Orthorhombic CuIrGeS4 from first principles

The starting structure is a guess, made by putting other elements into another crystal's structure, and relaxing or resizing it with learned potentials.

The geometry is from r2SCAN (500 eV cutoff) under symmetry constraints. Single-point runs followed with the hybrid HSE06.

Computing times, on virtual CPUs of a shared AMD EPYC server
Method | k-points | One run
r2SCAN | 5×5×5 | 95 s on 1 CPU
r2SCAN+D3(BJ) | 5×5×5 | 55 s on 1 CPU
HSE06 | 3×3×3 | 46 s on 2 CPUs
DD-RSH-CAM | 3×3×3 | 55 s on 2 CPUs
One run is the wall time to compute the 14-atom cell from scratch, at fixed geometry with those k-points, plus any analysis of its bands, orbitals and charges, which differs between methods. One run of DD-RSH-CAM leaves out the run for its permittivity.

Spin-orbit coupling is left out of the properties listed below, though the crystal holds Ir. The formation energy's elemental references include the S8 molecule. For the thermal conductivity, force constants were fitted to randomly displaced supercells, with k-meshes of their own, for the phonons' Boltzmann equation with three-phonon, four-phonon and isotope scattering. The crystal is perfect, ordered and at its 0 K volume, and conduction and scattering by electrons are left out. With r2SCAN or PBEsol, half of about 90 measured crystals came within a fifth and nine in ten within a factor of 2, not counting the softest and most anharmonic, for which no value is given. A learned potential lacks long-range dipole forces, and is typically 10 to 25% from DFT.

{"space_group": "Imma (No. 74)", "abc_angstrom": [6.984, 7.114, 9.803], "angles": [90, 90, 90], "sites": [["S", "8h", 0, 0.5109, 0.2407], ["S", "8i", 0.2246, 0.75, 0.0077], ["Cu", "4e", 0, 0.25, 0.3787], ["Ge", "4d", 0.25, 0.25, 0.75], ["Ir", "4a", 0, 0, 0]]}

At 0 K, r2SCAN finds no imaginary vibration at the zone centre.

Property | Method and value
Band gap (eV) | r2SCAN gives 0.76, HSE06 gives 1.36
Formation energy (eV/atom) | r2SCAN gives −0.548
Volume per atom (Å³) | r2SCAN gives 17.40
Mean lattice thermal conductivity at 300 K (W/(m K)) | r2SCAN gives 12.7

In r2SCAN the gap is indirect; the valence edge is mainly S p and Cu d. The machine-learned potential PET-OMat-S disagrees on the mean lattice thermal conductivity at 300 K, giving 8.2 W/(m K).